Relaxed structures: Pnma BeAl2O4(100) on P63mc BeO(10-10)

1 cell of BeAl2O4(100) on 2 of BeO(10-10), with [001] along [0001]; the film is strained by −1.1% and −1.5% in the plane and +0.8% along its normal. The learned potential PET-MAD placed the film on the substrate, for up to three pairs of terminations. DFT then relaxed up to 6 Å on each side of the interface, with the rest of the substrate held and the rest of the film rigid, and the same atoms of each slab alone.

The interface (16 Al, 36 Be and 60 O atoms), relaxed in r2SCAN+rVV10:
112
Lattice="0 4.3662 0 -5.3774 0 0 0 0 48" pbc="T T F"
O -2.69 2.743 7.176
O -0.001 2.743 7.176
Be -2.69 4.226 7.399
Be -0.002 4.226 7.399
Be -4.034 2.197 7.81
Be -1.345 2.197 7.81
O -4.035 0.538 7.876
O -1.346 0.538 7.876
O -4.034 2.722 9.469
O -1.345 2.722 9.469
Be -4.033 4.351 9.5
Be -1.344 4.351 9.5
O -2.689 0.537 10.227
O 0 0.537 10.227
Be -2.689 2.193 10.22
Be -0.001 2.193 10.22
Be -2.689 0 11.782
Be 0 0 11.782
O -2.689 2.716 11.782
O 0 2.716 11.782
O -4.033 0.533 12.558
O -1.344 0.533 12.558
Be -4.033 2.183 12.558
Be -1.344 2.183 12.558
Be -4.033 0 14.11
Be -1.344 0 14.11
O -4.033 2.716 14.11
O -1.344 2.716 14.11
O -2.689 0.533 14.886
O 0 0.533 14.886
Be -2.689 2.183 14.886
Be 0 2.183 14.886
Be -2.689 0 16.439
Be 0 0 16.439
O -2.689 2.716 16.439
O 0 2.716 16.439
O -4.033 0.533 17.215
O -1.344 0.533 17.215
Be -4.033 2.183 17.215
Be -1.344 2.183 17.215
O -4.03 2.717 18.78
O -1.347 2.717 18.78
Be -4.009 4.363 18.755
Be -1.368 4.364 18.756
O 0 0.554 19.457
O -2.689 0.513 19.569
Be -2.688 2.162 19.579
Be 0 2.199 19.552
Be 0 0.042 20.916
O -2.689 2.659 21.136
O -5.377 2.733 21.158
Be -2.688 4.312 21.188
O -4.122 0.491 21.837
O -1.255 0.491 21.837
Be -3.987 2.096 21.963
Be -1.389 2.097 21.963
Al 0 3.925 23.086
O -4.03 2.759 23.457
O -1.346 2.759 23.457
Be -2.688 3.51 24.12
O -2.688 0.651 24.321
O 0 0.546 24.505
Al -3.999 1.621 25.079
Al -1.379 1.621 25.08
O -2.688 2.782 25.659
O 0 2.58 25.917
Be 0 4.117 26.021
O -4.116 0.529 26.656
O -1.26 0.528 26.657
Al -2.689 3.844 27.228
Al -5.375 1.663 27.654
O -3.955 2.715 28.259
O -1.424 2.711 28.259
Be -2.682 1.942 28.93
O -2.687 0.397 28.953
O -5.374 0.603 29.179
Al -4.032 3.83 29.807
Al -1.343 3.83 29.807
O -2.691 2.692 30.434
Be -0.007 1.352 30.682
O -0.001 2.897 30.661
O -4.112 0.579 31.355
O -1.265 0.584 31.354
Al -2.688 1.633 31.963
Al 0 3.816 32.378
O -3.951 2.768 32.985
O -1.421 2.763 32.986
O -2.691 0.715 33.679
Be -2.695 3.536 33.658
O -0.004 0.509 33.906
Al -4.032 1.647 34.533
Al -1.343 1.648 34.534
O -2.686 2.786 35.161
O -5.374 2.581 35.387
Be -5.371 4.126 35.41
O -4.112 0.528 36.081
O -1.266 0.533 36.082
Al -2.686 3.849 36.681
Al 0 1.652 37.115
O -3.94 2.714 37.675
O -1.434 2.716 37.676
Be -2.687 1.936 38.25
O -2.688 0.41 38.459
O 0 0.567 38.622
Al -4.094 3.794 39.27
Al -1.281 3.795 39.272
O -2.687 2.767 39.876
O -5.376 2.794 40
Be -0.001 1.305 40.271
O -4.117 0.549 40.853
O -1.262 0.549 40.852
Al -2.689 1.392 40.858

The strained slab of Pnma BeAl2O4(100) alone (16 Al, 8 Be and 32 O atoms), relaxed in r2SCAN+rVV10:
56
Lattice="0 4.3662 0 -5.3774 0 0 0 0 30.72" pbc="T T F"
O -3.951 2.732 6.676
O -1.422 2.731 6.676
Al -5.375 3.576 6.665
Be -2.687 3.487 7.248
O -2.687 0.608 7.525
O -5.375 0.58 7.655
Al -3.969 1.609 8.251
Al -1.405 1.609 8.252
O -2.687 2.744 8.903
O -5.375 2.592 9.068
Be -5.375 4.119 9.274
O -4.122 0.53 9.851
O -1.251 0.529 9.851
Al -2.688 3.832 10.41
Al -5.374 1.664 10.849
O -3.953 2.713 11.45
O -1.422 2.709 11.451
O -2.685 0.395 12.145
Be -2.68 1.94 12.122
O -5.372 0.602 12.37
Al -4.03 3.829 12.998
Al -1.341 3.829 12.999
O -2.69 2.691 13.626
Be -0.006 1.351 13.874
O 0 2.895 13.852
O -4.11 0.578 14.546
O -1.263 0.582 14.546
Al -2.687 1.632 15.154
Al -5.376 3.814 15.569
O -3.95 2.767 16.176
O -1.42 2.762 16.177
Be -2.693 3.534 16.849
O -2.689 0.713 16.87
O -0.002 0.508 17.097
Al -4.031 1.646 17.724
Al -1.342 1.647 17.725
O -2.684 2.785 18.353
O -5.373 2.579 18.579
Be -5.369 4.124 18.602
O -4.111 0.527 19.272
O -1.264 0.531 19.273
Al -2.685 3.847 19.872
Al -5.376 1.651 20.306
O -3.938 2.712 20.866
O -1.433 2.714 20.867
Be -2.686 1.935 21.442
O -2.686 0.408 21.65
O -5.375 0.565 21.814
Al -4.093 3.793 22.462
Al -1.28 3.793 22.463
O -2.686 2.766 23.067
O -5.375 2.792 23.192
Be -5.377 1.303 23.462
O -4.115 0.548 24.044
O -1.26 0.547 24.044
Al -2.688 1.39 24.05
